Relaxed surfaces of Ag3Hg2In3Te8 (P-4)

Miller indices refer to the conventional cell with roughly a = 6.6 Å, c = 13.0 Å. A slab's termination, or an adsorbate's site, needn't be the most stable one. Unless it was free, the lattice is the bulk crystal's, which may come from another functional.

A (110) slab (9 Ag, 6 Hg, 9 In and 24 Te atoms), relaxed in r2SCAN+rVV10 with the first 16 atoms held:
48
Lattice="9.0836 0 0 0 12.6387 0 0 0 25.8014" pbc="T T F"
Te 4.542 1.565 11.742
Te 0 1.565 11.781
Ag 6.813 3.105 11.761
In 2.271 3.156 11.761
Te 0.028 7.942 11.769
Te 4.514 7.942 11.753
Ag 2.271 9.534 11.761
In 6.813 9.482 11.761
Ag 0 0 14.032
In 4.542 0 14.032
Te 6.821 4.696 14.005
Hg 0 6.319 14.032
Hg 4.542 6.319 14.032
Te 2.252 11.074 14.032
Te 6.832 11.074 14.032
Te 2.263 4.696 14.06
Te 4.575 1.489 6.589
Te 9.083 7.825 6.898
Te 4.578 7.869 6.896
Te 0.03 1.372 7.068
Ag 2.419 2.569 7.812
In 6.724 2.621 7.75
In 2.273 9.065 7.757
Ag 6.855 9.093 7.816
Ag 4.578 0.488 9.137
Hg 0.019 6.434 9.332
Hg 4.574 6.467 9.311
Te 2.307 4.733 9.463
Te 6.814 4.734 9.521
Te 2.484 11.177 9.517
Te 6.714 11.191 9.535
In 0.059 12.589 9.469
Te 0.101 1.644 16.268
Te 4.46 1.606 16.323
Te 4.733 8.01 16.313
Te 8.98 8.069 16.261
In 2.342 9.453 16.342
In 6.803 3.138 16.362
Ag 2.301 3.45 16.58
Ag 6.809 9.996 16.627
Ag 4.748 12.075 17.944
Hg 0.17 5.928 17.985
Hg 4.387 5.879 18.033
In 8.966 12.138 17.999
Te 6.831 4.62 18.711
Te 2.307 10.951 18.696
Te 2.258 4.593 19.085
Te 6.858 10.963 19.194

A (001) slab (6 Ag, 4 Hg, 6 In and 16 Te atoms), relaxed in r2SCAN+rVV10 with the first 18 atoms held:
32
Lattice="6.4231 0 0 0 6.4231 0 0 0 39.6774" pbc="T T F"
Ag 0 0 13.519
In 3.212 3.212 13.519
Te 1.592 1.592 15.084
Te 4.831 4.831 15.084
Ag 0 3.212 16.624
In 3.212 0 16.676
Te 4.842 1.62 18.216
Te 1.581 4.803 18.216
Hg 0 0 19.839
Hg 3.212 3.212 19.839
Te 1.62 1.581 21.462
Te 4.803 4.842 21.462
In 0 3.212 23.002
Ag 3.212 0 23.053
Te 4.831 1.592 24.593
Te 1.592 4.831 24.593
Ag 0 0 26.158
In 3.212 3.212 26.158
Hg 3.212 3.212 8.516
Te 1.288 1.406 8.599
Te 5.135 5.017 8.599
Ag 3.212 0 10.109
In 0 3.212 10.368
Te 4.769 1.546 11.895
Te 1.654 4.877 11.895
Te 1.525 1.627 27.773
Te 4.898 4.796 27.773
In 3.212 0 29.308
Ag 0 3.212 29.55
Te 4.513 1.799 31.076
Te 1.91 4.624 31.076
Hg 0 0 31.219

A (110) slab (9 Ag, 6 Hg, 9 In and 24 Te atoms), relaxed in r2SCAN+rVV10 with the first 16 atoms held:
48
Lattice="9.1756 0 0 0 12.8303 0 0 0 25.9326" pbc="T T F"
Ag 0 0 11.824
In 4.588 0 11.824
Te 6.89 4.762 11.788
Hg 0 6.415 11.824
Hg 4.588 6.415 11.824
Te 2.267 11.243 11.817
Te 6.909 11.243 11.83
Te 2.286 4.762 11.86
Te 0.007 1.587 14.091
Te 4.581 1.587 14.145
Ag 2.294 3.149 14.118
In 6.882 3.202 14.118
Te 4.624 8.069 14.126
Te 9.139 8.069 14.109
In 2.294 9.628 14.118
Ag 6.882 9.681 14.118
Te 2.242 11.147 6.744
Te 6.891 4.667 6.854
Te 2.279 4.718 7.21
Te 6.856 11.143 7.23
Hg 4.744 5.963 7.875
Hg 9.006 5.998 7.921
In 0.119 12.318 7.925
Ag 4.386 12.249 7.956
Ag 6.841 3.432 9.313
Ag 2.305 10.084 9.27
Te 4.653 1.628 9.542
In 2.306 3.175 9.526
In 6.824 9.581 9.545
Te 9.088 1.679 9.607
Te 4.421 8.138 9.56
Te 0.098 8.183 9.608
Te 2.302 4.826 16.329
Te 2.379 11.351 16.336
Te 6.695 11.362 16.346
Te 6.859 4.802 16.405
In 9.13 12.774 16.382
Hg 4.582 6.526 16.531
Hg 9.16 6.501 16.509
Ag 4.542 0.426 16.698
Ag 6.744 2.607 18.031
Ag 2.248 9.209 18.019
In 2.381 2.675 18.059
In 6.891 9.2 18.051
Te 9.161 1.428 18.748
Te 4.566 8.014 18.898
Te 9.169 7.953 18.911
Te 4.545 1.536 19.196

A (001) slab (6 Ag, 4 Hg, 6 In and 16 Te atoms), relaxed in r2SCAN+rVV10 with the first 18 atoms held:
32
Lattice="6.4881 0 0 0 6.4881 0 0 0 40.0606" pbc="T T F"
Ag 0 0 13.615
In 3.244 3.244 13.615
Te 1.598 1.608 15.203
Te 4.89 4.881 15.203
In 3.244 0 16.818
Ag 0 3.244 16.764
Te 4.897 1.642 18.377
Te 1.591 4.846 18.377
Hg 0 0 20.03
Hg 3.244 3.244 20.03
Te 1.642 1.591 21.684
Te 4.846 4.897 21.684
In 0 3.244 23.243
Ag 3.244 0 23.296
Te 4.881 1.598 24.858
Te 1.608 4.89 24.858
Ag 0 0 26.445
In 3.244 3.244 26.445
Hg 3.244 3.244 8.676
Te 1.321 1.434 8.757
Te 5.167 5.054 8.757
Ag 3.244 0 10.263
In 0 3.244 10.499
Te 4.825 1.569 12.018
Te 1.663 4.919 12.018
Te 1.549 1.639 28.033
Te 4.939 4.849 28.033
In 3.244 0 29.558
Ag 0 3.244 29.779
Te 4.581 1.802 31.3
Te 1.907 4.686 31.3
Hg 0 0 31.44

A (101) slab (6 Ag, 4 Hg, 6 In and 16 Te atoms), relaxed in r2SCAN+rVV10 with the first 12 atoms held:
32
Lattice="6.4881 0 0 0 14.3775 0 0 0 25.311" pbc="T T F"
Hg 3.244 4.261 10.847
Ag 0 11.45 10.847
Te 1.642 2.039 11.577
Te 4.89 9.308 11.565
Ag 0 7.175 12.321
Ag 3.244 14.26 12.268
Te 4.897 5.013 13.023
Te 1.608 12.145 12.99
Hg 0 2.797 13.742
In 3.244 9.986 13.742
Te 4.846 0.603 14.415
Te 1.598 7.831 14.486
Te 1.649 0.793 7.271
Te 5.041 8.27 7.318
Te 4.668 3.535 8.508
Hg 5.891 5.998 8.514
Te 1.418 10.713 8.555
In 2.72 13.123 8.712
In 6.47 1.579 9.322
In 3.231 8.686 9.319
Te 1.649 6.49 10.193
Te 4.984 13.669 10.221
In 3.329 5.698 15.245
In 6.433 12.75 15.176
Te 1.721 3.448 15.918
Te 4.951 10.488 15.974
Hg 2.819 0.76 16.212
Ag 6.118 7.812 16.313
Ag 6.323 4.919 17.02
Ag 2.993 11.927 16.981
Te 1.081 13.605 17.64
Te 4.312 6.437 17.743

A (203) slab (12 Ag, 8 Hg, 12 In and 32 Te atoms), relaxed in r2SCAN+rVV10 with the first 26 atoms held:
64
Lattice="6.4881 0 0 0 32.2075 0 0 0 24.7763" pbc="T T F"
Te 1.598 9.929 10.481
Te 4.89 26.05 10.458
In 3.244 7.671 10.786
Ag 0 23.817 10.818
Te 4.897 21.564 11.12
Te 1.591 5.436 11.151
Hg 3.244 3.151 11.429
Hg 0 19.254 11.429
Te 1.642 0.834 11.747
Te 4.846 16.976 11.697
Ag 3.244 30.795 12.04
In 0 14.734 12.072
Te 4.881 12.453 12.407
Te 1.608 28.585 12.369
Ag 0 10.222 12.721
In 3.244 26.326 12.721
Te 4.89 7.986 13.043
Te 1.598 24.072 13.066
Ag 0 5.753 13.403
In 3.244 21.814 13.37
Te 4.897 3.5 13.705
Te 1.591 19.58 13.736
Hg 0 1.19 14.013
Hg 3.244 17.294 14.013
Te 1.642 14.977 14.331
Te 4.846 31.119 14.281
Te 1.597 0.272 7.296
Te 4.323 11.726 7.548
Te 1.626 27.949 7.612
Te 1.344 23.429 8.349
Te 4.671 7.449 8.411
In 2.799 30.332 8.413
Ag 6.369 12.973 8.586
Ag 5.944 9.909 8.798
Te 1.196 18.987 8.868
In 2.66 25.696 8.868
Te 4.652 2.796 8.982
Hg 5.919 5.251 9.391
In 6.437 0.744 9.477
Hg 2.697 21.135 9.515
Te 1.67 14.488 9.801
Ag 2.758 17.124 9.978
Ag 0.194 28.177 9.976
Te 5.053 30.469 9.965
In 3.304 12.174 10.074
In 6.435 28.796 14.672
Te 1.769 10.613 14.84
Ag 3.479 12.888 14.795
Ag 6.125 23.713 14.832
Te 4.984 26.409 14.974
In 2.692 3.854 15.312
In 3.171 8.197 15.284
Ag 5.843 19.747 15.327
Te 1.307 6.127 15.893
Te 4.405 22.032 15.867
Hg 5.919 15.369 15.987
Hg 2.695 31.421 15.972
Ag 3.093 27.769 16.188
In 6.013 10.752 16.439
Te 1.44 1.649 16.453
Te 4.545 17.639 16.467
Te 1.225 29.352 17.111
Te 4.832 13.067 17.197
Te 5.015 8.371 17.351

A (102) slab (9 Ag, 6 Hg, 9 In and 24 Te atoms), relaxed in r2SCAN+rVV10 with the first 16 atoms held:
48
Lattice="6.4881 0 0 0 18.2482 0 0 0 25.8875" pbc="T T F"
Hg 3.244 2.204 11.803
In 3.244 6.769 11.807
Te 1.598 9.048 11.825
In 3.244 11.328 11.803
Te 1.608 13.614 11.775
Ag 3.244 15.849 11.762
Te 1.642 18.114 11.79
Te 1.591 4.506 11.853
Te 4.846 15.851 14.027
Te 4.897 2.227 14.106
Ag 0 4.5 14.126
Te 4.89 6.762 14.086
Ag 0 9.021 14.084
Te 4.881 11.274 14.089
In 0 13.579 14.081
Hg 0 18.145 14.084
Te 1.442 4.529 6.853
Te 1.505 9.045 6.916
Te 1.64 13.617 6.984
Te 1.473 18.108 7.182
Ag 2.677 2.289 7.775
Hg 2.846 6.668 7.828
In 2.757 11.229 7.892
In 2.822 15.885 8.085
Te 4.845 2.313 9.449
Hg 0.297 4.48 9.361
Ag 0.24 9.027 9.388
Ag 0.206 13.504 9.373
Te 4.949 11.3 9.546
In 6.438 0.055 9.566
Te 4.971 6.816 9.582
Te 5.056 15.795 9.642
Te 1.759 9.091 16.228
Te 1.76 13.551 16.242
Te 1.617 4.373 16.34
In 3.197 6.642 16.355
Te 1.592 18.147 16.393
In 3.349 2.113 16.501
Ag 3.465 11.335 16.546
Hg 3.439 16.011 16.556
In 6.045 9.081 17.883
Ag 5.935 4.384 17.988
Hg 6.117 13.696 17.992
Ag 5.914 18.086 18.1
Te 4.761 6.771 18.671
Te 4.695 2.156 18.859
Te 4.895 11.31 18.897
Te 4.714 15.798 18.971

A (203) slab (12 Ag, 8 Hg, 12 In and 32 Te atoms), relaxed in r2SCAN+rVV10 with the first 24 atoms held:
64
Lattice="6.4881 0 0 0 32.2075 0 0 0 24.7697" pbc="T T F"
In 0 10.813 10.736
Ag 3.244 26.874 10.704
Te 1.608 24.664 11.034
Te 4.881 8.532 11.071
Ag 0 6.301 11.386
In 3.244 22.405 11.386
Te 4.89 4.065 11.707
Te 1.598 20.151 11.73
In 3.244 17.893 12.035
Ag 0 1.832 12.067
Te 1.591 15.659 12.401
Te 4.897 31.786 12.369
Hg 3.244 13.373 12.678
Hg 0 29.477 12.678
Te 4.846 27.198 12.946
Te 1.642 11.056 12.996
Ag 3.244 8.81 13.289
In 0 24.956 13.321
Te 1.608 6.6 13.618
Te 4.881 22.675 13.656
In 3.244 4.341 13.97
Ag 0 20.444 13.97
Te 1.598 2.087 14.315
Te 4.89 18.208 14.292
Te 4.988 3.771 7.288
Te 1.309 14.873 7.491
Te 4.71 31.108 7.671
Hg 5.902 1.356 8.106
Te 1.381 10.386 8.328
Te 4.623 26.594 8.271
Hg 3.194 16.383 8.509
Ag 2.638 12.794 8.692
In 5.911 28.877 8.797
Te 1.33 5.902 8.921
Te 4.397 22.208 8.891
In 3.243 3.855 9.394
In 2.687 8.207 9.439
Ag 5.82 24.471 9.493
Te 1.627 1.568 9.839
Te 5.057 17.737 9.835
Hg 0.116 15.233 10.03
Ag 6.098 20.51 9.978
Hg 3.241 31.514 10.082
Te 4.813 13.048 10.323
Te 1.638 29.133 10.42
In 3.304 32.046 14.691
Te 5.03 13.645 14.839
Ag 0.057 15.974 14.767
Hg 2.882 26.92 14.774
Te 1.73 29.702 14.926
Ag 2.628 22.832 15.222
In 5.894 6.864 15.265
Hg 0.076 11.087 15.453
Te 4.575 9.185 15.751
Te 1.216 25.131 15.847
In 2.639 18.52 15.89
Ag 5.946 2.126 15.979
Ag 6.385 31.12 16.184
Te 4.717 4.629 16.333
In 2.798 13.892 16.422
Te 1.319 20.773 16.448
Te 1.557 16.277 17.106
Te 4.39 0.262 17.196
Te 1.724 11.716 17.563

A (103) slab (9 Ag, 6 Hg, 9 In and 24 Te atoms), relaxed in r2SCAN+rVV10 with the first 22 atoms held:
48
Lattice="6.4881 0 0 0 23.3125 0 0 0 26.8978" pbc="T T F"
Te 4.897 0.394 11.248
Te 1.608 12.018 11.19
Ag 3.244 14.212 11.615
Ag 0 2.62 11.712
Te 4.89 4.845 12.115
Te 1.642 16.427 12.086
Ag 0 7.061 12.556
Hg 3.244 18.718 12.556
Te 4.881 9.269 13.002
Te 1.591 20.966 13.055
In 0 11.532 13.445
In 3.244 23.194 13.453
Te 4.846 13.771 13.836
Te 1.598 2.113 13.917
In 3.244 4.353 14.342
Hg 0 16.009 14.342
Te 1.608 6.6 14.761
Te 4.897 18.29 14.819
Ag 3.244 8.794 15.185
Ag 0 20.515 15.283
Te 1.642 11.01 15.656
Te 4.89 22.741 15.686
Te 4.547 5.766 7.56
Te 4.576 10.271 8.302
Hg 6.413 4.154 8.463
Ag 5.848 7.91 8.743
Te 4.609 14.638 9.195
Te 1.863 2.769 9.58
Ag 5.887 12.252 9.601
In 3.128 5.272 9.947
Te 4.667 19.078 10.116
Te 1.561 7.549 10.346
In 5.889 16.596 10.446
In 3.333 9.782 10.672
Hg 5.915 21.204 11.294
Hg 2.737 13.475 15.579
Ag 0.388 1.663 16.352
In 2.693 17.987 16.405
Te 4.861 3.723 16.559
Te 1.427 15.601 16.824
In 6.374 6.083 16.927
Te 5.101 8.559 17.349
In 2.693 22.49 17.32
Te 1.415 20.018 17.711
Ag 2.559 3.361 18.053
Hg 3.166 7.096 18.388
Te 1.406 0.988 18.813
Te 1.286 5.481 19.306

A (103) slab (15 Ag, 10 Hg, 15 In and 40 Te atoms), relaxed in r2SCAN+rVV10 with the first 22 atoms held:
80
Lattice="6.4881 0 0 0 23.3125 0 0 0 34.0393" pbc="T T F"
Te 1.608 6.6 14.761
Te 4.897 18.29 14.819
Ag 3.244 8.794 15.185
Ag 0 20.515 15.283
Te 1.642 11.01 15.656
Te 4.89 22.741 15.686
Ag 0 1.644 16.127
Hg 3.244 13.3 16.127
Te 4.881 3.852 16.573
Te 1.591 15.548 16.626
In 0 6.115 17.015
In 3.244 17.777 17.024
Te 4.846 8.354 17.407
Te 1.598 20.008 17.488
Hg 0 10.592 17.912
In 3.244 22.248 17.912
Te 1.608 1.183 18.332
Te 4.897 12.873 18.389
Ag 3.244 3.377 18.756
Ag 0 15.098 18.854
Te 1.642 5.593 19.227
Te 4.89 17.324 19.257
Te 4.556 5.826 7.603
Te 4.657 10.318 8.356
Hg 6.445 4.211 8.456
Ag 5.883 7.937 8.811
Te 4.781 14.848 9.024
Te 1.899 2.789 9.517
Ag 5.82 12.411 9.658
In 3.18 5.264 10.001
Te 4.839 19.184 10.201
Te 1.578 7.524 10.419
In 6.061 16.703 10.473
In 3.278 9.799 10.63
Te 4.746 0.396 11.065
Te 1.622 12.056 11.177
Ag 3.584 14.075 11.36
Hg 6.089 21.342 11.457
Ag 0.019 2.492 11.584
Te 1.752 16.276 12.123
Te 4.951 4.79 12.15
Hg 3.222 18.67 12.471
Ag 6.413 7.105 12.584
Te 4.822 9.313 12.997
Te 1.723 20.974 13.161
In 3.319 0.008 13.399
In 0.02 11.519 13.394
Te 4.845 13.758 13.837
Te 1.564 2.128 13.916
In 3.243 4.343 14.319
Hg 6.478 16.001 14.335
Hg 3.17 7.938 19.585
Ag 6.482 19.572 19.709
Te 4.791 21.72 20.206
Te 1.562 10.157 20.286
In 0.081 0.532 20.608
In 3.271 12.377 20.57
Te 4.993 2.919 20.869
Te 1.553 14.554 21.092
In 3.222 16.802 21.44
Hg 0.082 5.148 21.564
Te 4.999 7.535 21.846
Te 1.646 19.095 21.904
Hg 2.906 2.391 22.547
Ag 3.174 21.432 22.503
Ag 0.064 9.763 22.636
Te 4.92 12.026 22.86
Te 1.378 0.184 23.058
In 2.873 7.08 23.48
Ag 0.369 14.194 23.566
Te 4.835 16.226 23.68
Te 1.654 4.659 23.878
In 6.367 18.57 24.028
In 2.715 11.587 24.461
Te 5.1 21.039 24.546
Te 1.581 9.066 24.894
Ag 2.536 15.8 25.175
Hg 3.151 19.552 25.53
Te 1.441 13.414 25.964
Te 1.26 17.931 26.413
